Relaxed structures from a DFT study of Al on Si's site next to B on Si's site in Si (Fd-3m)

They can include metastable forms and reference structures, such as a clean host or a free molecule. Learned potentials proposed many of the starting structures, and made any amorphous part.

A periodic cell (AlBSi254, charge -1, net moment 1 μB), relaxed in r2SCAN:
256
Lattice="-10.8885 10.8885 10.8885 10.8885 -10.8885 10.8885 10.8885 10.8885 -10.8885" pbc="T T T"
Si 9.526 9.527 -9.527
Si 8.165 10.889 -8.166
Si 12.246 9.525 -6.803
Si 10.884 5.443 -5.443
Si 8.156 8.165 -5.45
Si 5.448 10.89 -5.438
Si 5.438 16.322 -5.429
Si 14.967 4.089 -4.077
Si 6.8 6.8 -4.087
Si 12.244 6.805 -4.08
Si 4.082 9.527 -4.082
Si 9.516 9.525 -4.091
Si 6.815 12.248 -4.07
Si 4.084 14.964 -4.072
Si 10.884 2.722 -2.723
Si 16.333 2.728 -2.719
Si 8.162 5.443 -2.723
Si 13.611 5.457 -2.709
Si 5.444 8.165 -2.723
Si 10.873 8.172 -2.732
Si 2.72 10.889 -2.721
Si 8.183 10.89 -2.704
Si 5.444 13.605 -2.713
Si 14.971 1.364 -1.36
Si 6.8 4.079 -1.365
Si 12.244 4.086 -1.36
Si 4.082 6.798 -1.367
Si 9.524 6.802 -1.364
Si 6.808 9.526 -1.359
Si 12.232 9.511 -1.364
Si 4.082 12.246 -1.355
Si 0 0 -0.001
Si 2.721 2.721 -0.001
Si 8.156 2.716 0
Si 13.609 2.727 0.001
Si 5.445 5.443 -0.001
Si 10.873 5.433 0.006
Si 2.72 8.162 -0.004
Si 8.17 8.167 0.001
Si 13.575 8.197 0.031
Si 5.445 10.887 0.003
Si 2.719 13.616 -0.005
Si 0.005 16.342 -0.001
Si 12.232 6.802 1.345
Si 4.084 -1.363 1.362
Si 9.526 -1.361 1.361
Si 14.973 -1.361 1.36
Si 1.359 1.362 1.362
Si 6.799 1.357 1.361
Si 12.246 1.363 1.359
Si 17.692 1.364 1.362
Si 4.082 4.084 1.361
Si 9.516 4.075 1.359
Si 14.967 4.092 1.365
Si 1.357 6.805 1.362
Si 6.808 6.807 1.36
Si 4.082 9.525 1.36
Si 9.541 9.524 1.358
Si 6.809 12.247 1.364
Si 1.358 12.252 1.359
Si -1.354 14.982 1.359
Si 4.082 14.972 1.361
Si 1.364 17.699 1.361
Si 10.888 -2.723 2.722
Si 2.722 -0.001 2.725
Si 8.165 0 2.724
Si 13.61 0.002 2.722
Si -0.004 2.725 2.723
Si 5.448 2.728 2.724
Si 10.888 2.726 2.723
Si 16.331 2.727 2.723
Si 2.72 5.445 2.723
Si 8.183 5.462 2.724
Si 13.61 5.464 2.722
Si -0.006 8.167 2.723
Si 5.445 8.169 2.721
Si 10.94 8.215 2.728
Si 2.719 10.888 2.722
Si 8.176 10.886 2.72
Si -0.005 13.61 2.723
Si 5.444 13.61 2.723
Si 2.721 16.333 2.723
Si -0.007 19.05 2.724
Si 4.082 -4.083 4.086
Si 9.527 -4.086 4.085
Si 6.804 -1.361 4.086
Si 12.248 -1.361 4.084
Si 17.688 -1.361 4.08
Si -1.361 1.361 4.086
Si 4.085 1.364 4.086
Si 9.527 1.363 4.083
Si 14.973 1.363 4.086
Si -4.084 4.086 4.088
Si 1.36 4.082 4.086
Si 6.815 4.096 4.082
Si 12.254 4.092 4.078
Si -1.365 6.805 4.088
Si 4.082 6.81 4.08
Si 9.559 6.838 4.074
Si -4.081 9.511 4.1
Si 1.358 9.525 4.086
Si 6.809 9.53 4.082
Si -1.371 12.244 4.078
Si 4.082 12.25 4.084
Si 1.358 14.971 4.083
Si -1.375 17.683 4.082
Si 2.721 -2.722 5.45
Si 13.61 -2.723 5.444
Si -0.001 0 5.448
Si 5.442 0 5.45
Si 10.885 0 5.447
Si -2.722 2.722 5.448
Si 2.721 2.721 5.449
Si 8.167 2.726 5.445
Si 13.609 2.726 5.444
Si -0.001 5.443 5.448
Si 5.444 5.453 5.439
Si 10.892 5.455 5.44
Si 8.173 8.169 5.441
Si -0.005 10.889 5.444
Si 5.444 10.888 5.444
Si -2.734 13.606 5.44
Si 2.72 13.613 5.447
Si 5.444 -5.442 5.45
Si 8.163 -2.723 5.45
Si -2.712 8.172 5.459
Si 2.719 8.161 5.45
Si 9.527 -6.806 6.805
Si 6.796 -4.076 6.817
Si 12.247 -4.086 6.805
Si 4.078 -1.357 6.814
Si 9.52 -1.358 6.812
Si 1.365 1.356 6.815
Si 6.804 1.366 6.808
Si 12.249 1.363 6.805
Si -1.358 4.078 6.813
Si 4.084 4.094 6.798
Si 9.531 4.091 6.801
Si -4.081 6.802 6.808
Si 1.362 6.795 6.818
Si 6.809 6.809 6.802
Si 12.258 6.838 6.773
Si -1.354 9.525 6.817
Si 4.082 9.527 6.806
Si 9.548 9.53 6.784
Si -4.117 12.24 6.773
Si 1.358 12.249 6.805
Si 6.807 12.251 6.805
Si -1.37 14.967 6.801
Si 13.608 5.462 8.149
Si -2.741 10.89 8.149
Si 13.61 -5.457 8.155
Si 8.162 -5.441 8.17
Si 5.434 -2.713 8.188
Si 10.882 -2.723 8.169
Si 2.722 -0.001 8.186
Si 8.153 -0.001 8.179
Si 0.004 2.717 8.177
Si 5.438 2.737 8.156
Si 10.887 2.726 8.165
Si -2.722 5.443 8.17
Si 2.72 5.426 8.185
Si 8.167 5.447 8.165
Si -5.446 8.167 8.162
Si 0.005 8.165 8.176
Si 5.444 8.165 8.166
Si 10.892 8.169 8.159
Si 2.721 10.889 8.167
Si 8.178 10.888 8.154
Si -5.448 13.607 8.159
Si 9.527 -9.526 9.525
Si 6.797 -6.794 9.536
Si 12.247 -6.806 9.525
Si 9.515 -4.076 9.535
Si 12.246 -1.361 9.528
Si 4.099 1.377 9.525
Si 9.524 1.366 9.528
Si -4.079 4.079 9.532
Si 6.807 4.085 9.525
Si 12.25 4.096 9.517
Si -6.805 6.807 9.524
Si -1.358 6.8 9.532
Si 4.084 6.802 9.53
Si 9.531 6.809 9.523
Si -4.086 9.526 9.524
Si 1.364 9.527 9.533
Si 6.811 9.527 9.521
Si -6.809 12.247 9.523
Si -1.375 12.248 9.518
Si 4.058 -4.055 9.556
Si 6.776 -1.337 9.556
Si -1.329 1.352 9.561
Si 1.369 4.05 9.561
Si 8.163 -8.161 10.888
Si 5.434 -5.423 10.898
Si 10.882 -5.442 10.888
Si 8.144 -2.713 10.898
Si 0.052 0.005 10.937
Si 5.412 0.034 10.92
Si 10.882 0 10.89
Si -2.716 2.718 10.891
Si 2.716 2.669 10.937
Si 8.176 2.737 10.894
Si -5.444 5.443 10.888
Si 0.003 5.436 10.891
Si 5.442 5.439 10.89
Si -8.166 8.169 10.887
Si -2.722 8.165 10.888
Si 2.723 8.164 10.892
Si 8.166 8.165 10.888
Si -5.448 10.887 10.887
Si -0.007 10.89 10.884
Si 5.447 10.89 10.885
Si 6.807 1.377 12.233
Si 4.085 4.068 12.247
Si -4.077 6.798 12.25
Si 6.803 6.802 12.248
Si 9.52 -6.8 12.253
Si 6.776 -4.055 12.274
Si 9.518 -1.357 12.254
Si -1.34 4.061 12.253
Si 1.362 6.8 12.253
Al 3.902 -1.182 12.43
Si 1.505 1.216 12.395
Si 8.153 -5.432 13.61
Si 5.412 -2.691 13.645
Si 8.146 -0.001 13.61
Si 0.036 2.685 13.595
Si 5.395 2.669 13.617
Si -2.711 5.432 13.611
Si 2.724 5.434 13.608
Si 8.147 5.426 13.612
Si -5.441 8.162 13.612
Si 5.44 8.164 13.609
B 2.595 0.126 13.737
Si 1.505 -1.216 14.827
Si 3.937 1.216 14.827
Si 4.099 -4.086 14.988
Si -1.343 1.356 14.967
Si -4.082 4.082 14.974
Si 1.365 4.064 14.967
Si 6.771 4.05 14.963
Si 4.079 6.8 14.97
Si 2.716 -2.674 16.28
Si 0.036 -0.015 16.296
Si 5.395 0.005 16.281
Si -2.717 2.718 16.329
Si 2.737 2.685 16.296
Si 0.003 5.438 16.329
Si 5.441 5.437 16.329
Si 4.085 -1.364 17.679
Si 1.365 1.356 17.676
Si 4.079 4.061 17.673
Si 2.724 -0.003 19.045
Si 0.003 2.718 19.049
Si 1.362 -1.358 20.411

A periodic cell (AlBSi254, charge -2), relaxed in r2SCAN:
256
Lattice="-10.8885 10.8885 10.8885 10.8885 -10.8885 10.8885 10.8885 10.8885 -10.8885" pbc="T T T"
Si 9.526 9.527 -9.528
Si 8.165 10.889 -8.166
Si 12.246 9.525 -6.802
Si 10.884 5.443 -5.442
Si 8.157 8.165 -5.448
Si 5.448 10.891 -5.437
Si 5.434 16.328 -5.436
Si 14.966 4.086 -4.08
Si 6.799 6.798 -4.088
Si 12.243 6.805 -4.078
Si 4.082 9.526 -4.082
Si 9.518 9.524 -4.087
Si 6.816 12.247 -4.069
Si 4.085 14.967 -4.074
Si 10.884 2.724 -2.723
Si 16.333 2.726 -2.72
Si 8.163 5.444 -2.722
Si 13.615 5.452 -2.714
Si 5.445 8.165 -2.722
Si 10.879 8.175 -2.726
Si 2.72 10.889 -2.721
Si 8.187 10.891 -2.7
Si 5.444 13.607 -2.714
Si 14.969 1.365 -1.359
Si 6.799 4.078 -1.368
Si 12.243 4.088 -1.36
Si 4.08 6.801 -1.365
Si 9.526 6.803 -1.362
Si 6.81 9.525 -1.358
Si 12.241 9.507 -1.351
Si 4.083 12.246 -1.356
Si 16.334 0.001 -0.001
Si 2.721 2.721 -0.003
Si 8.157 2.718 -0.001
Si 13.609 2.729 0.002
Si 5.445 5.444 -0.001
Si 10.879 5.44 0.009
Si 2.72 8.164 -0.001
Si 8.175 8.171 0.005
Si 5.447 10.887 0.004
Si 2.719 13.617 -0.005
Si 0.003 16.341 -0.001
Si 12.241 6.815 1.341
Si 4.083 -1.362 1.361
Si 9.526 -1.362 1.361
Si 14.972 -1.362 1.361
Si 1.361 1.36 1.361
Si 6.799 1.358 1.36
Si 12.246 1.364 1.359
Si 17.691 1.365 1.363
Si -1.365 4.086 1.366
Si 4.082 4.083 1.36
Si 9.518 4.079 1.358
Si 14.967 4.096 1.365
Si 1.356 6.806 1.363
Si 6.81 6.808 1.359
Si 4.082 9.526 1.361
Si 9.549 9.527 1.361
Si 6.813 12.246 1.366
Si 1.357 12.252 1.359
Si -1.358 14.98 1.358
Si 4.083 14.972 1.361
Si 1.363 17.699 1.36
Si 5.445 -2.724 2.723
Si 2.722 -0.001 2.725
Si 8.165 0 2.724
Si 13.61 0.002 2.722
Si -0.001 2.722 2.722
Si 5.448 2.728 2.725
Si 10.888 2.728 2.723
Si 16.33 2.729 2.723
Si 2.72 5.445 2.723
Si 8.187 5.466 2.726
Si 13.611 5.47 2.721
Si -0.008 8.168 2.723
Si 5.447 8.17 2.722
Si 10.956 8.226 2.733
Si 2.719 10.888 2.722
Si 8.183 10.889 2.723
Si -0.007 13.61 2.723
Si 5.447 13.61 2.722
Si 2.721 16.333 2.724
Si -0.007 19.049 2.725
Si 4.081 -4.082 4.088
Si 9.526 -4.085 4.087
Si 6.803 -1.36 4.088
Si 12.249 -1.362 4.083
Si 17.688 -1.362 4.08
Si -1.361 1.36 4.087
Si 4.085 1.364 4.087
Si 9.528 1.364 4.083
Si 14.973 1.364 4.087
Si -4.084 4.088 4.088
Si 1.36 4.082 4.087
Si 6.816 4.097 4.082
Si 12.256 4.096 4.076
Si -1.367 6.805 4.089
Si 4.083 6.81 4.08
Si 9.566 6.846 4.07
Si 1.356 9.525 4.086
Si 6.813 9.532 4.081
Si -1.375 12.242 4.076
Si 4.082 12.249 4.083
Si 1.357 14.97 4.083
Si -1.376 17.682 4.082
Si 5.444 -5.443 5.448
Si 8.164 -2.723 5.448
Si 13.61 -2.726 5.444
Si 10.887 -0.001 5.445
Si -2.722 2.724 5.448
Si 8.166 2.726 5.446
Si 13.609 2.728 5.444
Si -0.003 5.443 5.448
Si 5.444 5.452 5.441
Si 10.893 5.458 5.439
Si 8.177 8.171 5.441
Si -0.007 10.889 5.444
Si 5.446 10.888 5.444
Si -2.737 13.605 5.439
Si 2.722 13.611 5.445
Si 2.721 -2.721 5.452
Si 0 0.001 5.451
Si 5.442 0 5.452
Si 2.72 2.721 5.451
Si -2.719 8.175 5.453
Si 2.719 8.161 5.451
Si 9.524 -6.803 6.808
Si 6.797 -4.076 6.816
Si 12.245 -4.085 6.806
Si 4.079 -1.358 6.818
Si 9.524 -1.357 6.808
Si 1.367 1.354 6.819
Si 6.804 1.366 6.811
Si 12.249 1.364 6.804
Si -1.357 4.078 6.815
Si 4.085 4.092 6.801
Si 9.532 4.093 6.8
Si -4.082 6.803 6.806
Si 1.362 6.793 6.82
Si 6.811 6.811 6.8
Si 12.262 6.845 6.766
Si -1.358 9.524 6.814
Si 4.083 9.527 6.806
Si 9.545 9.54 6.787
Si -4.125 12.236 6.766
Si 1.357 12.249 6.804
Si 6.806 12.253 6.806
Si -1.372 14.966 6.8
Si 13.606 5.465 8.145
Si -2.744 10.892 8.145
Si 13.611 -5.453 8.158
Si 8.163 -5.442 8.169
Si 5.439 -2.718 8.185
Si 10.884 -2.723 8.168
Si 2.723 -0.002 8.193
Si 8.157 -0.005 8.175
Si 0.005 2.716 8.18
Si 5.434 2.73 8.162
Si 10.886 2.726 8.166
Si -2.723 5.444 8.169
Si 2.718 5.423 8.188
Si 8.166 5.446 8.166
Si -5.45 8.171 8.157
Si 0.003 8.165 8.175
Si 5.444 8.164 8.167
Si 10.891 8.171 8.155
Si 2.721 10.89 8.168
Si 8.174 10.887 8.158
Si -5.45 13.607 8.155
Si 9.526 -9.524 9.526
Si 6.797 -6.795 9.535
Si 12.245 -6.805 9.526
Si 9.516 -4.076 9.535
Si 12.245 -1.36 9.529
Si 4.103 1.368 9.538
Si 9.521 1.366 9.528
Si -4.077 4.078 9.533
Si 6.806 4.083 9.526
Si 12.25 4.097 9.516
Si -6.804 6.808 9.522
Si -1.357 6.798 9.533
Si 4.084 6.8 9.53
Si 9.532 6.811 9.521
Si -4.087 9.525 9.522
Si 1.363 9.526 9.533
Si 6.809 9.529 9.524
Si -6.811 12.246 9.519
Si -1.376 12.247 9.516
Si 4.059 -4.061 9.55
Si 6.782 -1.338 9.55
Si -1.322 1.348 9.568
Si 1.373 4.043 9.568
Si 8.164 -8.163 10.888
Si 5.439 -5.426 10.893
Si 10.884 -5.443 10.888
Si 2.719 -2.694 10.917
Si 8.147 -2.718 10.893
Si 0.067 0.01 10.948
Si 5.415 0.001 10.917
Si 10.88 0 10.89
Si -2.711 2.719 10.893
Si 2.71 2.654 10.948
Si 8.17 2.73 10.898
Si -5.444 5.444 10.887
Si 0.002 5.432 10.893
Si 5.439 5.434 10.893
Si -8.166 8.17 10.885
Si -2.723 8.165 10.887
Si 2.722 8.162 10.892
Si 8.165 8.164 10.888
Si -5.449 10.887 10.885
Si -0.007 10.891 10.884
Si 6.794 1.368 12.229
Si 4.083 4.061 12.249
Si 6.802 6.8 12.248
Si 6.782 -4.061 12.273
Si 9.514 -1.358 12.253
Si -1.343 4.064 12.262
Si -4.08 6.801 12.252
Si 1.363 6.796 12.254
Si 1.504 1.216 12.431
Al 3.88 -1.159 12.452
Si 8.157 -5.436 13.606
Si 5.415 -2.694 13.613
Si 8.139 -0.002 13.609
Si 0.037 2.684 13.59
Si 5.384 2.654 13.621
Si -2.714 5.435 13.609
Si 2.72 5.426 13.612
Si 8.144 5.423 13.614
Si 0 8.163 13.611
Si 5.44 8.162 13.61
B 2.638 0.083 13.694
Si 1.504 -1.179 14.827
Si 3.9 1.216 14.827
Si 4.103 -4.073 14.98
Si 6.794 -1.382 14.979
Si -1.344 1.365 14.976
Si 6.764 4.043 14.959
Si -4.083 4.084 14.975
Si 1.356 4.064 14.976
Si 4.078 6.796 14.969
Si 2.71 -2.663 16.265
Si 0.037 -0.021 16.295
Si 5.384 0.01 16.265
Si -2.718 2.719 16.33
Si 2.742 2.684 16.295
Si 0.002 5.439 16.33
Si 5.439 5.432 16.33
Si 4.083 -1.362 17.672
Si 1.356 1.364 17.676
Si 4.07 4.064 17.675
Si 2.72 0.001 19.037
Si 0.002 2.719 19.05
Si 1.363 -1.357 20.407
Si 0 -0.001 21.774
